Relaxed structures from a DFT study of interstitial H near the interface of HfO2/SiO2 on Si(110)

They can include metastable forms and reference structures, such as a clean host or a free molecule. Learned potentials proposed many of the starting structures, and made any amorphous part.

A periodic cell (H5Hf34O130Si122, charge +1), relaxed in r2SCAN:
291
Lattice="10.8885 0 0 0 11.549 0 -0.6497 0.8591 35.8661" pbc="T T T"
Si 2.424 5.863 0.168
Si 2.563 9.877 0.242
Si 8.064 6.021 0.315
Si 1.199 7.918 0.305
Si 6.737 7.983 0.255
Si 7.936 10.041 0.336
Si 6.817 3.997 0.412
Si 6.535 0.384 0.531
Si 8.134 2.062 0.526
Si 2.561 2.162 0.547
Si 1.101 3.973 0.55
Si 1.238 0.234 0.562
Si 3.943 5.978 2.082
Si 5.326 7.92 2.18
Si 3.899 9.809 2.221
Si 5.371 4.087 2.299
Si 9.357 6.004 2.309
Si 10.75 7.932 2.282
Si 9.342 9.861 2.278
Si 5.195 0.214 2.394
Si 9.458 2.108 2.429
Si 3.953 2.194 2.408
Si 10.779 0.175 2.457
Si 10.702 4.075 2.462
Si 2.607 6 4.119
Si 6.654 0.196 4.245
Si 6.68 4.085 4.249
Si 8.02 6.015 4.234
Si 1.208 7.907 4.213
Si 6.625 7.907 4.17
Si 2.589 9.806 4.205
Si 8.006 9.817 4.22
Si 1.263 0.193 4.311
Si 8 2.129 4.266
Si 2.556 2.168 4.293
Si 1.224 4.102 4.316
Si 3.928 5.991 6.103
Si 5.292 7.904 6.107
Si 3.949 9.826 6.139
Si 5.294 0.21 6.157
Si 10.736 0.203 6.168
Si 3.95 2.147 6.177
Si 9.383 2.14 6.187
Si 5.299 4.076 6.152
Si 10.737 4.08 6.229
Si 9.376 6.003 6.158
Si 10.758 7.907 6.157
Si 9.373 9.822 6.153
Si 1.239 0.205 8.041
Si 6.622 7.901 8.039
Si 6.646 0.216 8.078
Si 2.586 2.142 8.091
Si 8.014 2.142 8.115
Si 6.653 4.065 8.077
Si 2.591 5.976 8.076
Si 8.002 5.998 8.062
Si 1.242 7.916 8.073
Si 2.598 9.835 8.078
Si 7.988 9.82 8.075
Si 1.223 4.062 8.151
Si 9.426 6.01 9.926
Si 10.706 11.739 9.878
Si 3.907 2.148 10.039
Si 9.416 2.135 10.025
Si 5.322 4.039 10.021
Si 3.929 5.942 10.042
Si -0.126 7.931 9.981
Si 5.259 7.897 9.962
Si 3.925 9.839 10.046
Si 9.361 9.827 9.989
Si 5.283 11.765 9.997
Si -0.152 4.085 10.081
Si 6.868 4.031 11.825
Si 8.1 6.007 11.821
Si 6.712 7.886 11.791
Si 1.131 11.743 11.761
Si 2.373 2.18 11.86
Si 1.256 7.881 11.888
Si 6.684 11.782 11.878
Si 8.126 2.068 11.995
Si 2.554 5.952 11.995
Si 8.043 9.831 11.956
Si 2.533 9.858 11.984
Si 1.037 4.082 12.139
Si 5.378 4.107 13.543
Si 5.16 0.453 13.627
Si 3.833 2.352 13.608
Si 5.386 8.012 13.686
Si -0.117 11.715 13.714
Si 4.073 6.016 13.81
Si 9.294 6.007 13.827
Si -0.058 7.79 13.799
Si 4.11 9.937 13.763
Si 9.504 9.693 13.854
Si 9.24 1.904 14.128
Si 10.457 4 14.168
O 1.256 11.842 14.68
H 5.859 0.742 14.883
H 8.303 6.227 14.918
O 6.369 8.323 14.967
O 3.28 2.79 15.137
O 5.631 3.96 15.216
O 0.862 7.809 15.198
O 3.502 5.487 15.301
O 8.768 9.339 15.298
O 8.247 1.48 15.406
O 3.864 9.722 15.39
O 0.278 4.237 15.671
Si 4.101 4.041 15.849
Si 7.282 9.228 15.935
O 6.84 10.785 16.103
Si 1.254 11.534 16.255
O 0.43 10.15 16.412
Si 7.607 0.582 16.619
Si 0.935 8.621 16.585
Si 3.45 9.922 16.916
O 0.486 1.155 17
O 2.693 11.359 16.961
Si -0.114 4.507 17.205
O 2.428 8.685 17.213
O 4.041 3.931 17.441
O 9.422 5.399 17.359
O 7.197 8.495 17.359
O 6.521 1.41 17.521
O 8.776 11.643 17.64
O -0.043 8.005 17.689
O 10.41 3.176 18.044
O 1.081 5.247 18.018
O 4.541 9.933 18.116
Si 0.461 1.926 18.394
O 7.053 5.872 18.639
Si 8.645 5.752 18.709
O 1.924 2.305 19.003
Si 6.502 1.793 19.103
O 8.979 7.327 19.171
Hf 6.848 7.926 19.176
Si 10.479 7.999 19.239
O 7.305 3.152 19.347
Hf 3.632 3.714 19.343
Hf 9.108 11.128 19.491
O -0.124 1.008 19.636
Si 1.253 5.552 19.623
O 4.99 2.053 19.743
O 4.765 7.895 19.658
Si 4.221 9.473 19.659
O 2.841 5.592 19.869
O 7.702 9.61 19.9
O 7.24 0.598 19.97
O 0.583 6.988 20.01
O 10.371 9.441 19.97
O 8.996 4.98 20.093
O 2.718 9.784 20.115
O 0.582 4.368 20.492
O 5.015 4.759 20.5
Hf 6.994 4.543 20.722
O 5.208 10.102 20.773
O 6.689 6.708 21.011
Hf 1.6 1.461 21.054
O 2.978 2.957 21.137
Hf 4.466 6.619 21.39
O 9.024 11.285 21.534
Hf 6.902 10.751 21.607
O 3.166 12.025 21.772
Hf 10.087 4.649 21.926
Hf 4.58 2.101 21.952
O 3.076 7.953 22.024
O 0.712 11.197 21.98
O 6.38 3.052 22.059
O 9.528 7.431 22.087
Hf 2.469 9.99 22.119
Hf 9.978 9.416 22.22
O 8.064 5.013 22.537
O 7.788 9.204 22.62
O 5.646 12.012 22.615
O 9.425 2.859 22.679
O 0.992 2.162 22.809
O 3.378 5.564 22.79
Hf 7.718 7.111 22.809
O 0.929 8.772 22.934
O 0.5 5.542 23.007
O 5.587 7.378 23.094
Hf 10.12 0.867 23.202
Hf 1.763 6.975 23.448
O 3.738 2.876 23.715
Hf 7.565 2.895 23.741
O 3.76 10.019 23.74
O 8.21 0.95 23.876
O 9.795 10.481 23.886
O 5.959 4.668 24.444
Hf 3.992 4.809 24.51
Hf 4.944 11.674 24.542
Hf 4.845 8.483 24.581
O 6.256 10.123 24.606
Hf 1.875 2.291 24.712
O 6.034 1.868 24.797
O 8.313 6.724 24.763
O 3.301 7.111 24.845
O 0.159 1.145 24.994
O 3.097 0.763 25.234
O 2.05 4.267 25.258
O 0.642 6.802 25.373
Hf 8.263 10.533 25.358
O 7.941 3.506 25.646
Hf 7.126 5.436 26.002
O 5.835 7.065 25.982
O 9.715 9.227 26.004
Hf 9.76 7.345 26.134
O 8.833 12.019 26.463
O 3.864 5.385 26.644
O 4.473 9.221 26.558
O 5.228 11.796 26.608
Hf 6.441 2.323 26.734
Hf 1.706 5.662 26.784
O 1.573 2.042 26.868
O 7.362 9.803 27.03
Hf -0.149 12.056 27.021
O 4.391 2.536 27.209
O 1.704 10.822 27.345
Hf 3.211 0.771 27.362
O 6.216 4.253 27.408
O 8.534 6.131 27.351
Hf 4.415 7.325 27.417
O 0.098 4.664 27.567
O 2.402 7.53 27.59
Hf 5.71 10.192 27.842
O -0.176 7.409 28.012
Hf 1.085 9.031 28.251
Hf 4.361 4.184 28.381
O 6.818 1.564 28.501
O -0.472 1.752 28.458
O 2.421 4.548 28.472
O 10.366 10.461 28.466
Hf 1.001 3.031 28.67
O 5.324 8.504 28.883
Hf 9.721 5.666 28.983
O 4.876 6.061 29.012
O 4.247 11.371 28.972
O 2.604 1.818 29.248
O 8.046 11.257 29.73
O 8.179 4.65 29.814
Si 9.539 10.652 29.853
Si 7.303 1.129 29.967
O 0.143 4.309 30.127
O 1.747 8.984 30.053
O 4.628 3.3 30.347
O 9.352 9.182 30.403
Hf 4.074 1.064 30.506
O 8.32 2.185 30.629
Hf 5.382 7.283 30.559
O 9.743 6.719 30.665
O -0.429 11.534 30.843
O 5.998 0.92 30.897
O 7.247 7.619 30.94
Si 8.157 3.717 31.119
Si 8.811 7.908 31.205
O 4.014 8.428 31.344
Si 2.417 8.503 31.462
Si 5.224 4.115 31.634
O 0.469 2.321 31.686
Si 0.049 3.893 31.704
O 4.887 5.645 31.689
O 1.834 7.046 31.878
O 6.751 3.792 31.97
Si -0.206 0.9 32.135
O 9.388 4.056 32.148
O 3.274 11.828 32.117
O 1.168 4.653 32.619
O 2.027 9.517 32.649
H 3.266 3.531 32.715
O 8.937 8.287 32.774
O 9.289 1.121 32.921
O 4.211 3.315 32.873
Si 1.311 6.211 33.148
Si 2.288 11.031 33.136
O 0.853 11.762 33.127
O -0.169 6.608 33.61
Si 9.597 7.657 34.083
O 2.29 6.401 34.447
Si 8.987 1.179 34.502
Si 4.365 3.126 34.614
O 2.778 10.962 34.69
O 8.147 2.513 34.911
O 8.483 6.849 34.928
H 5.194 8.798 34.923
O 8.229 11.348 34.911
O 5.075 1.737 34.973
O 2.812 3.126 34.987
O 5.167 4.466 34.971
O -0.593 8.825 34.962
O -0.477 1.325 35.214
H -0.469 4.626 35.262

A periodic cell (H5Hf34O130Si122, net moment 1 μB), relaxed in r2SCAN:
291
Lattice="10.8885 0 0 0 11.549 0 -0.6497 0.8591 35.8661" pbc="T T T"
Si 6.646 7.936 0.245
Si 6.699 3.944 0.322
Si 2.366 5.851 0.273
Si 7.97 5.97 0.256
Si 2.517 9.839 0.258
Si 7.816 10.004 0.33
Si 2.508 2.136 0.413
Si 1.142 7.898 0.352
Si 1.185 0.204 0.522
Si 6.4 0.354 0.507
Si 8.021 2.011 0.475
Si 1.044 3.944 0.558
Si 3.901 5.941 2.126
Si 5.27 7.886 2.189
Si 3.843 9.776 2.232
Si 3.892 2.161 2.308
Si 5.326 4.042 2.267
Si 9.274 5.962 2.255
Si 10.655 7.903 2.284
Si 9.254 9.842 2.255
Si 10.716 0.149 2.421
Si 5.134 0.18 2.41
Si 9.363 2.067 2.381
Si 10.618 4.031 2.452
Si 2.54 5.975 4.125
Si 6.603 0.18 4.246
Si 2.503 2.146 4.221
Si 6.63 4.053 4.218
Si 7.964 5.982 4.203
Si 1.143 7.886 4.197
Si 6.588 7.887 4.158
Si 2.523 9.782 4.2
Si 7.954 9.802 4.216
Si 1.208 0.179 4.274
Si 7.952 2.102 4.255
Si 1.164 4.074 4.292
Si 10.705 0.198 6.15
Si 3.906 2.145 6.12
Si 5.261 4.065 6.129
Si 3.891 5.988 6.093
Si 9.337 5.993 6.125
Si 5.255 7.899 6.096
Si 10.714 7.897 6.148
Si 3.908 9.824 6.119
Si 9.339 9.822 6.135
Si 5.251 0.206 6.152
Si 9.35 2.136 6.168
Si 10.702 4.07 6.219
Si 1.219 0.218 8.014
Si 6.627 4.073 8.05
Si 7.975 6.001 8.037
Si 6.601 7.912 8.019
Si 6.622 0.229 8.059
Si 7.987 2.149 8.099
Si 2.561 2.151 8.055
Si 1.203 4.074 8.132
Si 2.568 5.985 8.07
Si 1.219 7.926 8.052
Si 2.57 9.842 8.064
Si 7.962 9.831 8.06
Si 9.413 6.03 9.898
Si 5.249 7.915 9.949
Si 10.698 11.764 9.861
Si 3.895 2.169 10.003
Si 9.404 2.159 10.004
Si 5.312 4.056 10.002
Si 3.919 5.961 10.027
Si -0.139 7.952 9.964
Si 3.913 9.859 10.022
Si 9.352 9.852 9.966
Si 5.27 11.784 9.979
Si -0.162 4.106 10.066
Si 1.133 11.771 11.741
Si 2.38 2.207 11.842
Si 6.863 4.058 11.806
Si 8.099 6.031 11.801
Si 6.711 7.913 11.776
Si 1.254 7.907 11.867
Si 8.038 9.86 11.935
Si 6.677 11.81 11.856
Si 8.122 2.094 11.981
Si 2.552 5.976 11.987
Si 2.531 9.882 11.965
Si 1.038 4.106 12.119
Si 5.382 4.133 13.535
Si 5.165 0.474 13.616
Si 3.839 2.376 13.597
Si 5.388 8.035 13.674
Si 4.108 9.958 13.741
Si -0.112 11.738 13.697
Si 4.072 6.039 13.804
Si 9.299 6.029 13.807
Si -0.059 7.817 13.777
Si 9.501 9.719 13.829
Si 9.245 1.927 14.11
Si 10.464 4.022 14.151
O 1.255 11.86 14.68
H 5.871 0.742 14.873
H 8.312 6.251 14.904
O 6.359 8.352 14.97
O 3.288 2.811 15.135
O 5.639 3.986 15.214
O 0.856 7.842 15.187
O 3.509 5.511 15.306
O 8.77 9.366 15.284
O 8.266 1.498 15.408
O 3.857 9.742 15.376
O 0.283 4.252 15.667
Si 4.109 4.063 15.842
Si 7.29 9.247 15.925
O 6.853 10.803 16.127
Si 1.262 11.554 16.252
O 0.429 10.177 16.431
Si 7.628 0.602 16.618
Si 0.935 8.644 16.574
Si 3.454 9.934 16.901
O 0.511 1.18 17.011
O 2.7 11.373 16.962
Si -0.093 4.521 17.2
O 2.428 8.7 17.207
O 4.053 3.947 17.442
O 9.445 5.413 17.37
O 7.218 8.504 17.352
O 6.546 1.433 17.528
O -0.035 8.021 17.685
O 8.796 11.67 17.65
O 1.105 5.262 18.017
O 10.441 3.197 18.06
O 4.545 9.935 18.106
Si 0.491 1.946 18.404
Si 8.672 5.765 18.72
O 7.079 5.885 18.653
O 1.954 2.323 19.019
Si 6.534 1.809 19.107
O 9.002 7.341 19.184
Hf 6.876 7.943 19.165
Si 10.503 8.015 19.238
Hf 3.662 3.723 19.343
O 7.335 3.168 19.357
Hf 9.142 11.149 19.493
O -0.09 1.027 19.649
Si 1.281 5.565 19.619
O 4.795 7.908 19.665
Si 4.24 9.484 19.651
O 5.023 2.066 19.753
O 2.868 5.6 19.872
O 7.729 9.63 19.888
O 7.274 0.618 19.978
O 0.611 7.003 20.006
O 10.397 9.455 19.976
O 9.023 4.996 20.106
O 2.742 9.79 20.128
O 0.611 4.387 20.499
O 5.045 4.772 20.508
Hf 7.023 4.555 20.733
O 5.232 10.126 20.756
O 6.716 6.719 21.023
Hf 1.635 1.474 21.069
O 3.015 2.964 21.151
Hf 4.504 6.631 21.399
O 9.054 11.3 21.543
Hf 6.929 10.757 21.594
O 3.201 12.03 21.778
Hf 10.121 4.67 21.934
Hf 4.616 2.101 21.962
O 3.109 7.961 22.029
O 0.746 11.203 21.996
O 6.414 3.059 22.07
O 9.566 7.44 22.101
Hf 2.509 9.998 22.132
Hf 10.011 9.43 22.226
O 8.096 5.023 22.549
O 7.814 9.209 22.601
O 5.686 12.011 22.632
O 9.472 2.871 22.686
O 1.041 2.159 22.839
O 3.424 5.574 22.807
Hf 7.749 7.126 22.813
O 0.965 8.783 22.948
O 0.541 5.554 23.016
O 5.621 7.399 23.112
Hf 10.163 0.875 23.227
Hf 1.808 6.985 23.456
O 3.782 2.876 23.731
Hf 7.609 2.91 23.748
O 3.811 10.025 23.755
O 8.265 0.976 23.915
O 9.813 10.486 23.895
O 6.004 4.682 24.454
Hf 4.035 4.812 24.526
Hf 4.892 8.493 24.613
O 6.313 10.127 24.634
Hf 5.002 11.679 24.573
Hf 1.933 2.28 24.74
O 6.079 1.877 24.808
O 8.356 6.739 24.768
O 3.341 7.131 24.855
O 0.211 1.135 25.022
O 3.157 0.756 25.269
O 2.097 4.262 25.279
O 0.696 6.802 25.385
Hf 8.306 10.55 25.399
O 7.993 3.521 25.651
Hf 7.174 5.445 26.008
O 5.889 7.08 26.002
O 9.763 9.238 26.015
Hf 9.812 7.355 26.127
O 8.883 12.036 26.507
O 3.915 5.404 26.646
O 4.534 9.234 26.607
O 5.304 11.798 26.647
Hf 6.493 2.33 26.747
Hf 1.78 5.673 26.799
O 1.63 2.037 26.895
O 7.406 9.806 27.061
Hf -0.091 12.063 27.057
O 4.431 2.547 27.19
Hf 3.288 0.775 27.411
O 6.264 4.264 27.404
O 8.599 6.139 27.353
O 1.758 10.83 27.39
Hf 4.484 7.333 27.453
O 0.171 4.664 27.611
O 2.466 7.538 27.615
Hf 5.769 10.189 27.917
O -0.115 7.411 27.998
Hf 1.132 9.027 28.263
Hf 4.432 4.162 28.41
O -0.4 1.755 28.503
O 2.492 4.55 28.479
O -0.493 10.443 28.469
O 6.827 1.658 28.551
Hf 1.086 3.028 28.685
O 5.388 8.487 28.941
Hf 9.794 5.667 28.967
O 4.943 6.041 29.013
O 4.318 11.413 29.025
O 2.65 1.81 29.285
O 8.03 11.277 29.651
O 8.31 4.593 29.758
Si 9.496 10.611 29.815
Si 7.312 1.145 29.989
O 1.709 8.904 30.09
O 0.292 4.283 30.226
O 4.713 3.261 30.297
O 9.183 9.134 30.289
Hf 4.107 1.093 30.607
O 9.802 6.72 30.649
Hf 5.387 7.182 30.619
O 8.356 2.167 30.662
O 6.037 0.891 30.945
O -0.482 11.448 30.854
O 7.261 7.452 31.026
Si 8.179 3.717 31.097
Si 8.81 7.864 31.189
O 3.988 8.334 31.346
Si 2.4 8.408 31.479
Si 0.037 3.772 31.73
Si 5.193 4.015 31.698
O 4.82 5.56 31.69
O 0.449 2.223 31.802
O 6.793 3.883 31.897
O 1.819 6.925 31.893
O 3.238 11.7 32.106
Si -0.258 0.777 32.174
O 9.408 4.048 32.154
O 9.016 8.322 32.725
O 2.009 9.388 32.689
O 4.382 3.077 32.779
O 1.168 4.533 32.83
O 9.222 1.004 32.915
Si 2.266 10.921 33.15
O 0.808 11.614 33.13
Si 1.298 6.258 33.245
H 1.673 3.932 33.476
O -0.224 6.548 33.587
Si 9.557 7.642 34.068
Si 4.247 3.069 34.416
Si 8.901 1.097 34.498
O 2.257 6.43 34.519
O 2.625 3.17 34.728
O 2.745 10.875 34.7
O 8.39 6.858 34.848
O 8.067 2.441 34.87
O 5 4.408 34.933
H 5.08 8.754 34.928
O 8.14 11.275 34.907
O 4.822 1.696 35.04
O -0.602 8.767 34.958
O -0.546 1.254 35.175
H -0.528 4.651 35.257

A periodic cell (H5Hf34O130Si122, charge +1), relaxed in HSE06:
291
Lattice="10.8885 0 0 0 11.549 0 -0.6497 0.8591 35.8661" pbc="T T T"
Si 2.396 5.878 0.206
Si 2.543 9.864 0.239
Si 8.012 6.022 0.299
Si 1.154 7.923 0.329
Si 6.686 7.986 0.26
Si 7.872 10.05 0.341
Si 6.754 3.994 0.393
Si 8.074 2.058 0.511
Si 1.195 0.207 0.554
Si 6.462 0.394 0.559
Si 2.489 2.158 0.577
Si 1.062 3.995 0.574
Si 3.911 5.982 2.107
Si 5.292 7.922 2.19
Si 3.86 9.805 2.231
Si 5.35 4.1 2.302
Si 9.31 6.001 2.294
Si 10.7 7.933 2.292
Si 9.293 9.863 2.275
Si 5.167 0.197 2.435
Si 9.407 2.1 2.416
Si 3.96 2.195 2.379
Si 10.74 0.173 2.457
Si 10.648 4.068 2.477
Si 2.568 6 4.127
Si 7.987 6.012 4.227
Si 1.165 7.904 4.216
Si 6.595 7.905 4.172
Si 2.548 9.801 4.207
Si 7.975 9.816 4.225
Si 1.229 0.192 4.304
Si 6.625 0.193 4.27
Si 7.967 2.126 4.267
Si 2.52 2.168 4.253
Si 1.187 4.1 4.314
Si 6.65 4.082 4.252
Si 3.917 2.145 6.147
Si 5.265 4.072 6.145
Si 3.894 5.988 6.102
Si 9.345 5.998 6.148
Si 5.259 7.9 6.105
Si 3.916 9.821 6.134
Si 5.258 0.207 6.163
Si 10.706 0.202 6.162
Si 9.353 2.137 6.183
Si 10.706 4.075 6.228
Si 10.723 7.903 6.159
Si 9.345 9.819 6.151
Si 1.213 0.201 8.029
Si 7.971 5.991 8.047
Si 6.594 7.897 8.032
Si 6.616 0.212 8.074
Si 2.556 2.139 8.067
Si 7.984 2.138 8.108
Si 1.195 4.058 8.144
Si 6.622 4.059 8.066
Si 2.562 5.971 8.072
Si 1.214 7.91 8.065
Si 2.567 9.829 8.069
Si 7.958 9.817 8.066
Si 9.401 6.002 9.905
Si 10.682 11.736 9.864
Si 3.878 2.144 10.016
Si 9.391 2.129 10.012
Si 5.293 4.034 10.005
Si 3.902 5.938 10.033
Si -0.154 7.925 9.967
Si 5.232 7.892 9.952
Si 3.896 9.833 10.031
Si 9.338 9.824 9.972
Si 5.251 11.76 9.982
Si -0.177 4.078 10.071
Si 1.11 11.74 11.746
Si 2.354 2.176 11.842
Si 6.845 4.025 11.797
Si 8.075 6 11.793
Si 6.692 7.882 11.774
Si 1.231 7.872 11.87
Si 8.019 9.828 11.931
Si 6.655 11.773 11.853
Si 8.094 2.06 11.976
Si 2.531 5.944 11.985
Si 2.503 9.849 11.962
Si 1.015 4.076 12.124
Si 5.36 4.105 13.518
Si 5.137 0.438 13.602
Si 3.825 2.349 13.588
Si 5.372 8.01 13.67
Si 4.084 9.924 13.732
Si -0.144 11.716 13.693
Si 4.061 6.01 13.793
Si 9.267 5.996 13.796
Si -0.092 7.782 13.775
Si 9.48 9.69 13.827
Si 9.211 1.9 14.105
Si 10.428 3.994 14.143
O 1.22 11.866 14.657
H 5.854 0.686 14.853
H 8.275 6.21 14.886
O 6.343 8.342 14.949
O 3.281 2.792 15.111
O 5.624 3.961 15.182
O 0.819 7.793 15.173
O 3.503 5.481 15.281
O 8.739 9.335 15.261
O 8.237 1.476 15.389
O 3.838 9.697 15.354
O 0.237 4.227 15.644
Si 4.102 4.037 15.833
Si 7.265 9.232 15.924
O 6.845 10.793 16.102
Si 1.245 11.529 16.225
O 0.423 10.145 16.351
Si 7.618 0.583 16.62
Si 0.909 8.616 16.55
Si 3.429 9.898 16.881
O 2.688 11.339 16.911
O 0.503 1.136 17.008
Si -0.133 4.495 17.185
O 2.402 8.669 17.171
O 9.4 5.375 17.348
O 7.185 8.491 17.339
O 4.045 3.92 17.42
O 6.54 1.417 17.519
O 8.791 11.649 17.628
O -0.066 8.03 17.666
O 10.425 3.16 18.023
O 1.057 5.251 17.983
O 4.511 9.907 18.083
Si 0.484 1.923 18.392
O 7.057 5.883 18.637
Si 8.645 5.749 18.703
O 1.94 2.306 19
Si 6.527 1.802 19.1
O 8.986 7.324 19.154
Hf 6.862 7.933 19.168
Si 10.482 8.002 19.222
O 7.315 3.167 19.336
Hf 3.655 3.714 19.336
Hf 9.13 11.135 19.482
O -0.099 1.01 19.633
Si 1.251 5.545 19.585
Si 4.229 9.48 19.642
O 5.02 2.056 19.743
O 4.783 7.907 19.66
O 2.837 5.569 19.819
O 7.725 9.623 19.869
O 7.276 0.614 19.959
O 0.595 6.988 19.968
O 10.381 9.438 19.959
O 8.998 4.984 20.085
O 2.741 9.793 20.129
O 0.579 4.378 20.469
O 5.023 4.777 20.498
Hf 7 4.549 20.719
O 5.243 10.131 20.714
O 6.704 6.718 21.007
Hf 1.623 1.452 21.058
O 3.007 2.941 21.121
Hf 4.497 6.638 21.405
O 9.043 11.286 21.524
Hf 6.924 10.755 21.582
O 3.185 12.024 21.788
Hf 10.104 4.66 21.92
Hf 4.603 2.094 21.958
O 3.103 7.963 22.028
O 0.731 11.194 21.981
O 6.399 3.058 22.06
O 9.553 7.445 22.096
Hf 2.495 9.991 22.136
Hf 10.001 9.429 22.221
O 8.084 5.026 22.518
O 7.798 9.205 22.583
O 5.674 12.003 22.62
O 9.456 2.876 22.695
O 1.023 2.15 22.814
O 3.408 5.574 22.787
Hf 7.743 7.12 22.803
O 0.956 8.777 22.937
O 0.526 5.55 22.988
O 5.614 7.384 23.098
Hf 10.148 0.874 23.228
Hf 1.792 6.974 23.445
O 3.769 2.883 23.709
Hf 7.588 2.898 23.746
O 3.798 10.014 23.754
O 8.248 0.972 23.892
O 9.8 10.486 23.885
O 5.992 4.676 24.453
Hf 4.026 4.824 24.513
Hf 4.885 8.482 24.605
O 6.292 10.116 24.631
Hf 4.982 11.669 24.562
Hf 1.921 2.289 24.718
O 6.067 1.862 24.809
O 8.343 6.72 24.755
O 3.338 7.102 24.838
O 0.209 1.144 25.005
O 3.142 0.771 25.249
O 2.101 4.267 25.26
O 0.693 6.794 25.369
Hf 8.291 10.536 25.4
O 7.965 3.511 25.646
Hf 7.162 5.437 26.006
O 5.875 7.074 25.996
O 9.712 9.206 25.997
Hf 9.804 7.33 26.116
O 8.904 12.018 26.478
O 3.911 5.397 26.646
O 4.51 9.214 26.582
O 5.255 11.791 26.629
Hf 6.472 2.332 26.744
Hf 1.773 5.668 26.787
O 1.618 2.047 26.88
Hf -0.088 12.07 27.044
O 7.379 9.845 27.075
O 4.432 2.544 27.214
O 8.6 6.126 27.334
Hf 3.261 0.789 27.39
O 6.254 4.26 27.409
Hf 4.464 7.326 27.444
O 1.745 10.829 27.371
O 0.163 4.678 27.592
O 2.449 7.53 27.603
Hf 5.722 10.194 27.888
O -0.129 7.425 27.992
Hf 1.129 9.032 28.264
Hf 4.418 4.179 28.405
O 6.849 1.604 28.518
O -0.404 1.762 28.481
O 2.479 4.551 28.465
O -0.476 10.459 28.491
Hf 1.062 3.046 28.685
O 5.336 8.501 28.927
Hf 9.792 5.68 28.973
O 4.924 6.057 29.02
O 4.293 11.413 29.005
O 2.644 1.825 29.266
O 8.293 4.614 29.744
O 8.076 11.284 29.709
Si 9.55 10.651 29.855
Si 7.329 1.145 29.975
O 1.751 8.934 30.077
O 0.25 4.323 30.179
O 4.695 3.283 30.32
O 9.296 9.189 30.394
Hf 4.11 1.108 30.561
O 8.35 2.186 30.648
Hf 5.38 7.234 30.606
O 9.754 6.738 30.655
O 6.036 0.905 30.909
O -0.425 11.51 30.873
O 7.245 7.579 30.991
Si 8.2 3.736 31.08
Si 8.805 7.904 31.203
O 3.998 8.369 31.387
Si 2.408 8.465 31.488
Si 0.077 3.881 31.734
Si 5.225 4.058 31.682
O 4.864 5.599 31.694
O 0.466 2.307 31.751
O 6.812 3.895 31.889
O 1.801 7.018 31.925
O 9.415 4.074 32.131
O 3.279 11.79 32.129
Si -0.211 0.879 32.16
O 2.012 9.491 32.662
O 4.441 3.156 32.831
O 1.135 4.617 32.764
O 8.965 8.299 32.768
O 9.277 1.084 32.939
Si 2.285 11.006 33.133
Si 1.288 6.207 33.202
O 0.852 11.745 33.153
O -0.183 6.612 33.683
H 2.151 3.585 34.097
Si 9.569 7.669 34.093
Si 4.397 3.118 34.433
Si 8.94 1.163 34.504
O 2.269 6.393 34.501
O 2.758 10.926 34.7
O 2.705 3.174 34.8
O 8.091 2.492 34.907
O 8.428 6.876 34.916
H 5.141 8.805 34.933
O 8.175 11.344 34.925
O 5.05 4.461 35.013
O 10.253 8.827 34.995
O 4.877 1.748 35.101
O -0.532 1.325 35.234
H -0.488 4.624 35.278
